Relaxed structures from a DFT study of the I2 stacking fault on (0001) in a random wurtzite Al0.5In0.5N alloy

They can include metastable forms and reference structures, such as a clean host or a free molecule. Learned potentials proposed many of the starting structures, and made any amorphous part.

The alloy (36 Al, 36 In and 72 N atoms), relaxed in r2SCAN:
144
Lattice="9.9595 -5.7501 0 0 11.5003 0 -1.6599 -0.9584 16.085" pbc="T T T"
Al 5.022 2.806 0.246
In 6.66 5.816 0.248
Al 8.179 -2.9 0.328
In 9.919 0.073 0.254
In 1.64 2.765 0.304
In 8.363 2.913 0.281
Al 4.956 -2.821 0.424
Al 3.3 -0.089 0.404
In 6.639 -0.032 0.363
Al 9.883 5.732 0.389
In 3.429 5.805 0.384
Al 1.681 8.76 0.377
N 5.077 2.85 2.124
N 8.06 -2.977 2.3
N 3.328 -0.241 2.3
N 9.664 5.603 2.319
N 1.632 8.837 2.303
N 4.975 -2.846 2.387
N 8.452 2.745 2.442
N 1.618 2.846 2.422
N -0.141 5.881 2.399
N 6.594 5.932 2.393
N 6.857 -0.128 2.507
N 3.51 5.923 2.525
Al 8.195 -4.797 2.979
Al 3.312 -1.998 2.999
Al 6.571 -1.943 3.033
In 1.57 0.794 2.955
In 5.014 0.886 2.959
In -0.149 3.847 2.997
In 3.394 3.841 2.991
In 6.722 3.886 3.015
Al -0.023 9.535 3.005
Al 8.302 0.962 3.116
In 1.641 6.821 3.065
Al 5.068 6.831 3.055
N 8.163 -4.852 4.902
N 0.001 9.376 4.924
N 3.268 -2.173 4.965
N 6.421 -1.806 4.968
N 5.184 6.802 4.959
N 1.654 0.902 5.058
N 5.115 0.908 5.065
N 8.25 1 5.073
N 3.415 3.845 5.098
N 6.856 3.946 5.149
N -0.058 4.044 5.133
N 1.501 6.784 5.219
Al 4.961 -2.919 5.596
Al 6.641 0.013 5.634
In 8.174 -2.85 5.672
In -0.077 -0.114 5.696
In 3.378 -0.106 5.744
Al 8.348 2.884 5.682
Al -0.094 5.848 5.688
Al 6.649 5.771 5.665
In 3.392 5.857 5.724
Al 1.582 8.608 5.671
In 1.654 2.898 5.759
In 5.131 2.875 5.834
N 4.942 -3.118 7.506
N 6.46 0.11 7.537
N -0.092 5.796 7.549
N 8.297 3.119 7.625
N 6.503 5.658 7.6
N 1.461 8.746 7.59
N 8.259 -2.906 7.798
N 0.174 -0.059 7.831
N 3.373 0.159 7.915
N 1.871 2.777 7.923
N 3.491 5.635 7.89
N 5.078 2.876 7.977
In 3.313 -1.971 8.333
Al 5.043 6.647 8.346
In 1.655 6.706 8.321
In 8.27 -4.917 8.431
In 6.497 -1.867 8.377
Al 1.705 0.928 8.435
Al 5.021 1.008 8.402
In 8.202 1.071 8.379
Al 3.445 3.787 8.427
In 0.053 3.866 8.392
Al 6.671 3.895 8.357
Al -0.05 9.631 8.362
N 1.509 0.803 10.328
N 5.221 0.876 10.284
N 3.403 3.819 10.28
N 6.817 3.961 10.287
N 5.225 6.794 10.29
N -0.186 9.637 10.302
N 3.486 -2.136 10.46
N 6.471 -1.779 10.531
N -0.054 4.05 10.524
N 1.49 6.607 10.46
N 8.283 -4.952 10.575
N 8.246 1.02 10.559
Al -0.054 -0.064 11.015
In 3.418 -0.053 10.975
In 1.672 2.86 11.006
Al 8.254 2.925 11.02
Al 6.653 5.717 11.047
In 3.399 5.791 11.049
In 1.566 8.645 11.036
Al 5.072 -2.939 11.079
In 8.225 -2.874 11.062
Al 6.666 0.019 11.142
In 5.122 2.868 11.05
Al -0.103 5.842 11.094
N -0.006 0.022 12.914
N 8.082 2.84 12.946
N 5.163 -3.033 13
N 6.428 5.606 12.974
N -0.166 5.928 12.971
N 6.649 -0.001 13.122
N 3.586 0.064 13.097
N 1.867 2.977 13.127
N 1.641 8.686 13.13
N 8.162 -2.799 13.181
N 5.028 2.838 13.226
N 3.481 5.647 13.235
Al 8.247 1.028 13.632
In 8.161 -4.844 13.733
Al 6.611 -1.928 13.706
In 1.753 0.926 13.742
Al 5.079 0.984 13.736
Al 6.595 3.82 13.67
In 0.02 3.91 13.671
Al 4.998 6.689 13.727
In 3.445 -1.957 13.78
Al 3.44 3.787 13.757
In 1.663 6.691 13.805
In -0.144 9.577 13.814
N 6.615 -2.103 15.618
N 4.919 0.999 15.634
N 3.359 3.634 15.649
N 6.797 3.944 15.568
N -1.433 6.879 15.554
N 4.891 -4.579 15.672
N 0.051 3.832 15.801
N 8.061 -4.91 15.923
N 3.165 -2.002 15.924
N 1.818 0.769 15.906
N -0.06 -1.82 15.981
N 1.657 6.938 15.958

The alloy (36 Al, 36 In and 72 N atoms), relaxed in r2SCAN:
144
Lattice="9.9595 -5.7501 0 0 11.5003 0 0 1.9167 16.0898" pbc="T T T"
Al 6.685 5.699 0.172
In 5.07 -2.813 0.332
In 8.286 -2.782 0.266
Al 9.83 -0.032 0.327
Al 4.999 2.806 0.314
In 8.286 2.827 0.275
In 3.357 5.586 0.305
In 1.625 8.614 0.317
Al 3.36 0.149 0.437
Al 6.604 0.099 0.384
Al 1.602 2.852 0.44
In 0.022 11.49 0.395
N 6.743 5.745 2.059
N 5.035 2.65 2.225
N 9.722 -0.101 2.301
N 8.25 -2.68 2.411
N 6.639 0.062 2.358
N 3.313 0.233 2.351
N 1.39 2.731 2.368
N 8.524 2.75 2.441
N 3.318 5.704 2.42
N 5.174 -2.685 2.481
N 1.53 8.724 2.451
N 0.146 11.359 2.532
In 6.701 3.785 2.923
Al 9.861 -1.92 2.989
Al 6.724 -1.772 3.039
Al 1.644 0.912 3.044
Al 4.995 0.905 2.994
Al 8.239 0.945 3.013
In 3.273 3.651 2.952
In 1.536 6.682 3.005
In 5.075 6.74 2.971
In 8.371 6.774 3.024
Al 0.005 9.566 3.134
In 3.309 9.703 3.072
N 9.825 -1.97 4.912
N 6.84 -1.81 4.95
N 4.94 0.721 4.962
N 1.668 0.755 4.955
N 8.085 1.081 4.952
N 6.787 3.795 5.036
N 3.33 3.774 5.053
N 9.91 3.863 5.085
N 5.089 6.735 5.079
N 1.614 6.911 5.136
N 8.515 6.829 5.157
N 3.17 9.664 5.229
Al 6.626 -0.033 5.592
Al 8.301 2.892 5.634
Al 8.307 -2.846 5.666
Al 3.254 -0.01 5.68
In 9.834 0.035 5.67
In 1.592 2.772 5.698
In 5.057 2.78 5.743
In 3.332 5.775 5.742
Al 1.573 8.718 5.688
In 5.059 8.738 5.735
Al 0.05 11.509 5.683
In 6.793 5.754 5.832
N 6.602 -0.241 7.502
N 8.11 2.986 7.536
N 8.162 -2.966 7.604
N 3.13 0.121 7.604
N 9.957 5.991 7.627
N 1.566 8.665 7.551
N 9.915 -0.022 7.794
N 1.836 2.818 7.838
N 5.03 3.04 7.906
N 3.531 5.657 7.899
N 5.152 8.51 7.906
N 6.735 5.754 7.973
Al 6.707 -1.972 8.349
In 4.982 0.915 8.339
In 3.307 9.578 8.324
In 9.93 -2.03 8.425
Al 1.609 1.005 8.362
In 8.154 1.009 8.381
Al 3.366 3.819 8.429
Al 6.672 3.886 8.399
In 9.859 3.942 8.377
Al 5.097 6.65 8.427
In 1.718 6.732 8.394
Al 8.332 6.766 8.356
N 6.894 -1.826 10.296
N 1.474 1.005 10.311
N 3.166 3.717 10.316
N 6.855 3.752 10.273
N 5.042 6.658 10.28
N 8.478 6.819 10.289
N 5.155 0.76 10.469
N 8.116 1.096 10.53
N 1.594 6.914 10.52
N 3.136 9.465 10.472
N 9.95 -2.062 10.571
N 9.891 3.887 10.561
Al 8.334 -2.92 11.03
In 3.245 0.013 11.013
Al 1.621 2.824 10.983
In 5.048 2.849 10.99
Al 9.912 5.782 11.035
In 5.07 8.644 10.997
Al 6.727 -0.06 11.106
In 9.866 0.02 11.083
Al 8.291 2.898 11.126
In 6.771 5.733 11.056
In 3.308 5.755 11.08
Al 1.532 8.694 11.103
N 8.15 -3.054 12.943
N 1.697 2.902 12.865
N 9.749 5.674 12.995
N 1.447 8.756 12.982
N 6.808 -0.161 13.053
N 3.363 0.007 13.111
N 8.226 2.891 13.074
N 5.16 3 13.111
N 9.74 0.113 13.207
N 6.671 5.689 13.23
N 3.471 5.927 13.221
N 5.185 8.472 13.159
Al 9.837 3.818 13.641
Al 6.703 -2.019 13.669
In 9.878 -1.957 13.662
In 1.584 0.944 13.719
Al 8.213 1.04 13.74
Al 8.242 6.665 13.671
In 3.353 9.478 13.668
In 5.095 0.982 13.788
Al 6.678 3.849 13.776
In 3.346 3.87 13.827
Al 5.119 6.66 13.792
In 1.574 6.777 13.822
N 9.949 3.626 15.57
N 8.244 6.76 15.578
N 6.687 9.408 15.574
N 8.169 1.191 15.684
N 6.488 3.757 15.706
N 5.171 6.534 15.722
N 1.883 1.089 15.836
N 0.133 3.901 15.794
N 3.367 9.524 15.799
N 4.981 1.207 15.949
N 3.281 3.928 15.997
N 1.431 6.596 15.987

The alloy (36 Al, 36 In and 72 N atoms), relaxed in r2SCAN:
144
Lattice="9.9595 -5.7501 0 0 11.5003 0 1.6599 -0.9584 16.0941" pbc="T T T"
In 4.999 2.768 0.231
Al 8.325 2.827 0.157
In 6.709 5.853 0.246
Al 8.228 -2.774 0.339
In 9.902 -0.051 0.294
Al 6.635 -0.044 0.313
In 9.914 -5.706 0.357
Al 5.044 -2.734 0.381
Al 3.261 -0.038 0.437
Al 1.552 2.802 0.445
In 3.359 5.735 0.377
In 1.674 8.581 0.352
N 8.4 2.871 2.045
N 6.685 -0.202 2.222
N 8.27 -2.806 2.334
N 4.995 -2.647 2.308
N 3.055 -0.148 2.369
N 1.435 2.744 2.391
N 4.973 2.866 2.351
N 6.829 5.959 2.406
N 9.905 -5.579 2.478
N 10.169 -0.123 2.464
N 3.217 5.85 2.499
N 1.812 8.472 2.503
In 4.926 0.816 2.928
In 8.352 0.92 2.933
In 6.733 3.887 2.937
Al 8.371 -4.643 3.03
Al 6.648 -1.952 2.983
Al 9.888 -1.936 3.02
Al 1.563 0.93 3.034
In 3.202 3.808 3.036
In 10.037 3.865 3.035
Al 3.314 9.527 3.018
Al 1.668 6.686 3.134
In 4.99 6.844 3.084
N 8.486 -4.685 4.943
N 1.528 0.889 4.946
N 3.331 9.371 4.938
N 6.593 -2.148 4.955
N 9.736 -1.8 4.96
N 4.987 0.915 5.034
N 8.442 0.922 5.043
N 6.746 3.863 5.051
N 1.611 6.736 5.088
N 10.173 3.941 5.164
N 3.279 4.03 5.162
N 4.838 6.79 5.236
Al 8.275 -2.909 5.592
Al 9.957 0.017 5.633
Al 9.959 -5.729 5.665
In 3.265 -0.112 5.695
In 6.708 -0.09 5.736
In 1.531 2.903 5.671
Al 3.236 5.844 5.688
In 6.719 5.858 5.744
Al 1.711 8.629 5.686
Al 4.914 8.616 5.681
In 5.001 2.902 5.76
In 8.443 2.881 5.834
N 8.254 -3.118 7.501
N 9.769 0.113 7.535
N 4.788 -2.751 7.602
N 9.815 5.658 7.601
N 3.231 5.796 7.551
N 1.657 8.868 7.631
N 3.496 -0.056 7.835
N 1.617 2.849 7.798
N 6.688 0.167 7.899
N 5.194 2.78 7.92
N 6.811 5.634 7.907
N 8.393 2.877 7.977
In 6.638 -1.953 8.337
In 4.969 6.708 8.328
Al 3.27 -1.868 8.362
In 9.812 -1.869 8.367
In 1.625 0.838 8.423
Al 5.026 0.932 8.438
Al 8.329 1.007 8.401
Al 6.762 3.781 8.438
In 3.373 3.864 8.394
Al 9.987 3.896 8.358
Al 8.366 6.651 8.351
In 1.561 6.815 8.375
N 8.557 -4.7 10.295
N 4.828 0.811 10.328
N 8.516 0.868 10.281
N 6.717 3.805 10.288
N 10.13 3.957 10.294
N 3.131 9.633 10.304
N 6.812 -2.112 10.463
N 9.782 -1.784 10.51
N 3.264 4.046 10.528
N 4.804 6.598 10.474
N 1.638 0.809 10.571
N 1.602 6.756 10.558
Al 3.259 -0.057 10.996
In 6.719 -0.037 11.028
In 4.982 2.862 11.03
In 6.736 5.791 11.014
In 4.901 8.646 11.013
Al 1.608 8.66 11.012
Al 8.387 -2.93 11.084
Al 9.967 0.007 11.118
In 1.572 2.89 11.067
In 8.435 2.853 11.056
Al 9.984 5.713 11.064
Al 3.21 5.829 11.117
N 3.294 0.025 12.883
N 1.435 8.554 12.937
N 8.466 -3.018 13.008
N 9.786 5.59 13.016
N 3.144 5.904 13.015
N 5.001 -2.836 13.106
N 9.926 -0.02 13.063
N 6.845 0.104 13.169
N 8.329 2.801 13.231
N 1.479 3.002 13.186
N 5.177 2.994 13.153
N 6.865 5.649 13.177
Al 1.545 6.728 13.615
Al 8.354 -4.801 13.73
Al 9.882 -1.894 13.728
In 1.548 0.961 13.731
Al 6.773 3.816 13.73
Al 9.902 3.765 13.672
In 3.317 3.877 13.74
In 5.045 6.653 13.727
In 3.197 9.553 13.715
In 6.753 -1.93 13.818
Al 8.407 0.945 13.766
In 4.979 0.95 13.8
N 11.525 1.001 15.542
N 9.99 3.665 15.573
N 6.699 3.809 15.609
N 8.312 -4.541 15.687
N 9.756 -1.975 15.674
N 8.472 0.798 15.697
N 3.418 -1.846 15.831
N 11.507 -4.589 15.893
N 3.338 3.609 15.875
N 5.218 6.817 15.857
N 6.607 -1.825 15.989
N 4.748 0.819 15.971

The alloy (36 Al, 36 In and 72 N atoms), relaxed in r2SCAN:
144
Lattice="9.9595 -5.7501 0 0 11.5003 0 0 -1.9167 16.102" pbc="T T T"
In 8.244 0.922 0.213
In 3.32 3.794 0.237
Al 6.657 3.847 0.207
Al 6.635 -1.97 0.308
Al 9.845 -1.927 0.344
Al 4.987 0.919 0.277
In 5.068 6.726 0.332
In 0.037 9.639 0.335
In 8.327 -4.773 0.358
Al 3.396 -1.905 0.406
Al 1.692 0.95 0.387
In 1.572 6.764 0.385
N 5.015 0.947 2.145
N 6.757 4.081 2.135
N 6.594 -2.182 2.246
N 3.363 -2.191 2.343
N 9.672 -1.792 2.308
N 1.476 0.9 2.281
N 8.434 0.933 2.355
N 3.29 3.893 2.355
N 8.353 -4.762 2.53
N 5.181 6.723 2.496
N 1.443 6.795 2.522
N 0.24 9.712 2.486
In 3.288 -0.079 2.893
In 6.671 -0.125 2.918
In 5.084 2.93 2.904
Al 9.946 -5.734 3.047
Al 5.004 -2.981 3.021
Al 8.207 -2.879 3.004
In 1.512 2.931 2.958
In 8.391 2.95 3.022
Al 6.757 5.8 3.019
Al 9.891 0.013 3.072
In 3.3 5.855 3.107
Al 1.687 8.597 3.064
N 8.07 -2.749 4.944
N 6.835 5.797 4.938
N 9.828 -5.807 4.956
N 4.937 -3.109 4.993
N 6.775 -0.068 5.035
N 3.329 -0.007 5.008
N 5.087 2.904 5.026
N 1.675 8.432 4.976
N 9.896 0.027 5.051
N 1.603 3.106 5.104
N 8.517 2.985 5.162
N 3.165 5.829 5.261
Al 6.623 -3.895 5.587
Al 8.29 -0.944 5.645
In 9.833 -3.784 5.656
In 1.619 -1.046 5.698
In 5.03 -1.044 5.739
In 3.324 1.978 5.74
Al 8.313 4.802 5.69
Al 1.555 4.896 5.696
Al 0.051 7.675 5.694
Al 3.253 7.655 5.706
In 6.782 1.907 5.802
In 5.051 4.887 5.75
N 6.608 -4.093 7.496
N 8.11 -0.847 7.541
N 9.954 2.151 7.634
N 8.16 4.692 7.613
N 1.55 4.833 7.557
N 3.128 7.784 7.618
N 9.921 -3.857 7.784
N 1.845 -1.014 7.837
N 5.024 -0.793 7.907
N 3.528 1.826 7.899
N 5.147 4.669 7.911
N 6.727 1.916 7.961
In 4.986 -2.922 8.323
In 3.301 5.74 8.326
In 9.931 -5.869 8.414
In 8.157 -2.83 8.369
Al 3.367 -0.016 8.439
Al 6.668 0.05 8.398
In 9.85 0.109 8.397
Al 5.095 2.817 8.434
In 1.714 2.901 8.402
Al 8.324 2.928 8.356
Al 6.706 5.681 8.355
Al 1.609 8.672 8.363
N 3.169 -0.129 10.333
N 6.858 -0.087 10.279
N 5.039 2.84 10.289
N 8.469 2.993 10.289
N 6.892 5.831 10.296
N 1.47 8.671 10.301
N 5.151 -3.087 10.448
N 8.121 -2.74 10.515
N 1.597 3.086 10.531
N 3.133 5.637 10.469
N 9.946 -5.908 10.558
N 9.883 0.057 10.579
Al 1.608 -1.023 10.988
In 5.06 -1.01 10.995
In 6.77 1.901 11.046
Al 9.907 1.966 11.032
In 5.06 4.829 11.02
In 3.237 7.685 11.012
Al 6.728 -3.897 11.077
In 9.868 -3.833 11.056
Al 8.289 -0.951 11.144
In 3.311 1.915 11.075
Al 8.332 4.75 11.051
Al 1.535 4.874 11.107
N 1.668 -0.962 12.87
N 6.819 -3.999 12.991
N 9.738 1.884 12.969
N 8.147 4.632 12.989
N 1.45 4.961 12.985
N 8.233 -0.974 13.119
N 5.199 -0.893 13.124
N 3.351 7.699 13.104
N 9.776 -3.756 13.167
N 6.654 1.872 13.212
N 3.478 2.062 13.224
N 5.17 4.694 13.192
Al 9.827 0.049 13.61
In 9.897 -5.788 13.731
Al 8.235 -2.905 13.737
Al 8.223 2.835 13.688
In 3.329 5.695 13.735
Al 6.71 5.704 13.691
In 5.121 -2.924 13.804
In 3.365 -0.032 13.755
Al 6.675 0.039 13.776
Al 5.108 2.868 13.766
In 1.581 2.965 13.752
In 1.58 8.598 13.773
N 9.907 0.063 15.496
N 6.698 -5.582 15.585
N 8.196 2.829 15.601
N 8.224 -3.064 15.685
N 6.466 0.08 15.706
N 5.126 2.82 15.655
N 1.866 -2.777 15.918
N 3.324 -0.223 15.899
N 0.192 0.067 15.895
N 1.445 2.812 15.885
N 3.321 5.909 15.865
N 5.04 -2.898 15.979

The alloy (36 Al, 36 In and 72 N atoms), relaxed in r2SCAN:
144
Lattice="9.9595 -5.7501 0 0 11.5003 0 1.6599 0.9584 16.0997" pbc="T T T"
Al 6.621 3.778 0.147
In 5.023 6.76 0.2
In 8.355 -4.737 0.267
Al 6.704 -1.927 0.332
In 8.224 0.866 0.263
In 3.324 3.788 0.312
In 9.965 3.892 0.282
Al 9.955 -1.935 0.372
Al 3.331 -1.812 0.408
Al 5.019 0.849 0.378
Al 1.795 0.993 0.425
In 1.559 6.807 0.409
N 6.655 3.787 2.039
N 6.826 -1.907 2.277
N 5.027 0.671 2.321
N 1.899 1.092 2.338
N 4.941 6.734 2.321
N 3.124 9.665 2.329
N 9.978 -1.874 2.351
N 8.227 0.708 2.431
N 10.078 3.817 2.411
N 8.376 6.932 2.397
N 3.142 3.785 2.456
N 1.363 6.862 2.564
In 4.962 2.759 2.899
In 6.693 5.734 2.94
Al 8.39 -2.781 2.991
Al 6.638 -0.15 3.007
Al 3.333 -0.041 2.982
In 8.312 2.78 2.953
Al 1.598 2.883 2.994
In 4.963 8.732 3.009
Al 9.853 -0.025 3.061
In 3.192 5.813 3.055
In 10.096 5.846 3.051
Al 1.617 8.689 3.104
N 8.471 -2.796 4.919
N 3.313 -0.205 4.912
N 1.487 2.803 4.914
N 6.577 -0.273 4.975
N 9.724 0.102 4.994
N 5.001 2.839 5.014
N 8.432 2.809 5.064
N 6.724 5.749 5.055
N 1.614 8.682 5.072
N 10.18 5.866 5.184
N 3.272 5.971 5.183
N 4.816 8.697 5.183
Al 8.266 -1.022 5.606
Al 9.96 1.93 5.649
Al 9.944 -3.816 5.682
Al 4.892 -0.985 5.666
In 3.256 1.819 5.655
In 6.695 1.797 5.737
In 1.532 4.816 5.667
Al 3.223 7.779 5.704
In 6.693 7.756 5.72
Al 1.709 10.559 5.706
In 4.98 4.814 5.778
In 8.444 4.786 5.815
N 8.256 -1.218 7.508
N 9.78 2.03 7.544
N 9.809 -3.926 7.61
N 4.775 -0.847 7.586
N 3.223 7.727 7.564
N 1.653 10.786 7.64
N 3.5 1.859 7.805
N 1.621 4.761 7.794
N 6.687 2.074 7.902
N 5.188 4.696 7.926
N 6.801 7.545 7.892
N 8.387 4.793 7.971
In 6.63 -0.053 8.318
In 4.971 8.623 8.337
Al 8.356 -2.944 8.358
Al 3.268 0.05 8.353
In 9.814 0.043 8.364
In 1.632 2.748 8.413
Al 5.025 2.85 8.429
Al 8.33 2.922 8.395
Al 6.756 5.696 8.438
In 3.371 5.786 8.393
Al 9.981 5.809 8.36
In 1.554 8.741 8.399
N 8.549 -2.797 10.303
N 3.132 0.049 10.297
N 4.831 2.737 10.316
N 8.519 2.785 10.276
N 6.702 5.725 10.295
N 10.128 5.87 10.297
N 6.813 -0.218 10.44
N 9.786 0.132 10.51
N 3.26 5.968 10.524
N 4.796 8.521 10.48
N 1.65 2.715 10.558
N 1.584 8.685 10.58
In 4.899 -0.929 11.015
Al 3.276 1.857 10.985
In 6.719 1.859 10.984
In 1.577 4.795 11.048
In 8.428 4.769 11.045
In 6.719 7.707 11.039
Al 1.608 10.592 11.034
Al 9.994 -3.872 11.056
Al 8.392 -1.018 11.075
Al 9.95 1.92 11.14
In 4.969 4.782 11.056
Al 3.194 7.753 11.107
N 3.361 1.935 12.863
N 9.817 -3.983 13
N 8.493 -1.112 12.99
N 3.104 7.842 12.986
N 1.435 10.508 12.976
N 5.013 -0.897 13.106
N 9.898 1.889 13.112
N 6.867 1.967 13.104
N 8.309 4.731 13.219
N 1.506 4.872 13.159
N 5.143 4.927 13.198
N 6.823 7.581 13.221
Al 1.515 8.663 13.618
Al 8.378 -2.899 13.689
Al 9.928 -0.036 13.739
In 1.636 2.847 13.729
Al 9.872 5.711 13.682
In 4.963 8.605 13.732
In 3.233 0.002 13.759
In 6.794 -0.047 13.821
In 5.065 2.847 13.778
Al 8.337 2.88 13.772
Al 6.755 5.733 13.756
In 3.269 5.846 13.752
N 11.521 2.911 15.509
N 8.36 -2.665 15.583
N 6.758 5.678 15.643
N 9.815 5.707 15.592
N 9.966 -0.217 15.685
N 8.12 2.88 15.702
N 3.477 0.159 15.897
N 5.08 2.655 15.92
N 1.935 2.947 15.902
N 3.165 5.729 15.883
N 4.927 8.869 15.866
N 6.715 -0.048 15.997

The alloy (36 Al, 36 In and 72 N atoms), relaxed in r2SCAN:
144
Lattice="9.9595 -5.7501 0 0 11.5003 0 -1.6599 0.9584 16.091" pbc="T T T"
In 3.336 3.763 0.222
Al 6.641 3.797 0.221
In 8.376 -4.77 0.33
Al 9.896 -1.967 0.287
In 8.177 0.933 0.302
In 9.907 3.86 0.349
In 1.603 6.773 0.266
In 5.077 6.781 0.261
Al 6.691 -1.898 0.352
Al 3.423 -1.846 0.41
Al 1.74 0.862 0.437
Al 4.974 0.861 0.374
N 6.803 3.789 2.145
N -0.225 3.771 2.202
N 3.512 -1.87 2.34
N 6.695 -1.884 2.33
N 4.937 0.729 2.301
N 3.327 3.826 2.338
N 1.689 0.67 2.366
N 1.587 6.781 2.376
N 5.103 6.946 2.402
N 8.543 -4.68 2.478
N 8.027 1.078 2.485
N -0.21 9.653 2.491
In 1.565 2.78 2.897
In 5.062 2.78 2.914
Al 8.249 -2.863 2.98
Al 5.096 -2.768 2.991
Al 3.345 -0.102 3.008
Al 6.54 -0.023 3.008
In -0.137 5.758 3.01
In 3.376 5.827 2.996
In 6.767 5.761 3.027
Al 8.229 2.903 3.058
In 1.669 8.76 3.083
Al 0.021 11.455 3.062
N 8.144 -2.922 4.902
N 5.167 -2.778 4.918
N 3.271 -0.235 4.981
N 6.405 0.114 4.952
N 5.135 2.822 5.034
N 1.632 2.866 5.016
N 8.232 2.922 5.042
N 0.003 11.301 4.973
N 3.403 5.795 5.109
N -0.056 5.969 5.142
N 6.861 5.853 5.164
N 1.508 8.713 5.24
Al 4.956 -1.001 5.597
Al 6.637 1.93 5.641
Al 6.637 -3.813 5.657
In 8.164 -0.917 5.664
In -0.078 1.826 5.687
In 3.365 1.847 5.702
Al 8.346 4.8 5.706
Al -0.102 7.777 5.687
Al 1.586 10.535 5.7
In 1.653 4.839 5.781
In 5.119 4.792 5.812
In 3.396 7.792 5.762
N 4.942 -1.211 7.501
N 6.453 2.028 7.537
N 1.463 -0.839 7.613
N 8.29 5.028 7.64
N 6.493 7.573 7.594
N -0.108 7.718 7.554
N 8.258 -0.984 7.792
N 0.172 1.862 7.828
N 3.36 2.09 7.88
N 1.861 4.704 7.932
N 3.485 7.558 7.923
N 5.064 4.796 7.968
In 3.321 -0.035 8.31
In 1.639 8.623 8.338
In 8.264 -2.997 8.417
Al -0.056 0.049 8.36
In 6.493 0.049 8.368
Al 1.7 2.856 8.432
Al 5.005 2.927 8.387
In 8.188 2.986 8.399
Al 3.434 5.7 8.44
In 0.046 5.787 8.411
Al 6.66 5.809 8.355
Al 5.045 8.564 8.358
N 5.24 -2.793 10.299
N 1.51 2.736 10.323
N 5.197 2.785 10.267
N 3.383 5.722 10.297
N 6.808 5.87 10.291
N -0.193 11.543 10.296
N 3.498 -0.214 10.434
N 6.466 0.135 10.512
N -0.059 5.961 10.547
N 1.476 8.514 10.485
N 8.291 -3.038 10.562
N 8.223 2.931 10.58
Al -0.046 1.845 10.986
In 3.401 1.862 10.983
In 5.11 4.769 11.043
Al 8.245 4.84 11.034
In 3.41 7.707 11.03
In 1.581 10.572 11.001
Al 5.073 -1.018 11.074
In 8.207 -0.962 11.055
Al 6.626 1.924 11.139
In 1.66 4.777 11.069
Al 6.674 7.624 11.056
Al -0.127 7.754 11.116
N 0.031 1.893 12.865
N 5.173 -1.115 12.988
N 8.067 4.751 12.973
N 6.495 7.509 12.994
N -0.215 7.844 12.999
N 1.697 -0.899 13.09
N 6.564 1.897 13.109
N 3.539 1.977 13.102
N 8.121 -0.893 13.17
N 4.99 4.734 13.211
N 1.838 4.915 13.223
N 3.527 7.577 13.214
Al 8.141 2.914 13.617
Al 5.075 -2.898 13.702
In 8.269 -2.931 13.717
Al 6.591 -0.016 13.738
Al 6.549 5.708 13.685
In -0.057 5.826 13.711
In 1.679 8.599 13.703
In 3.477 -0.043 13.797
In 1.719 2.816 13.776
Al 5 2.899 13.779
Al 3.458 5.74 13.774
In -0.09 11.456 13.779
N 8.183 2.908 15.51
N 5.092 -2.654 15.608
N 6.488 5.705 15.588
N 6.611 -0.158 15.685
N 4.752 2.922 15.709
N 3.474 5.704 15.672
N -0.177 5.672 15.84
N 1.676 8.85 15.831
N 0.158 0.034 15.925
N 1.685 2.601 15.926
N -1.389 2.893 15.88
N 3.415 -0.023 15.955
